Relaxed surfaces of MnGeTe3 (R-3)

Miller indices refer to the conventional cell with roughly a = 7.0 Å, c = 21.2 Å. A slab's termination, or an adsorbate's site, needn't be the most stable one. Unless it was free, the lattice is the bulk crystal's, which may come from another functional.

A (0001) slab (4 Ge, 4 Mn and 12 Te atoms, net moment 16 μB), relaxed in r2SCAN:
20
Lattice="6.9478 0 0 -3.4739 6.0169 0 0 0 24.9821" pbc="T T F"
Te 2.217 0.175 7.149
Te 5.688 1.832 7.149
Te 2.517 4.01 7.149
Ge 0 4.011 7.75
Mn 0 0 8.942
Mn 3.474 2.006 8.918
Ge 0 4.011 10.158
Te 4.716 0.191 10.734
Te 1.281 1.838 10.734
Te 4.425 3.988 10.734
Te -0.951 2.029 14.248
Te 2.193 4.179 14.248
Te -1.242 5.826 14.248
Ge 3.474 2.006 14.824
Mn 0 0 16.04
Mn 0 4.011 16.065
Ge 3.474 2.006 17.232
Te 0.957 2.007 17.833
Te -2.214 4.185 17.833
Te 1.257 5.842 17.833
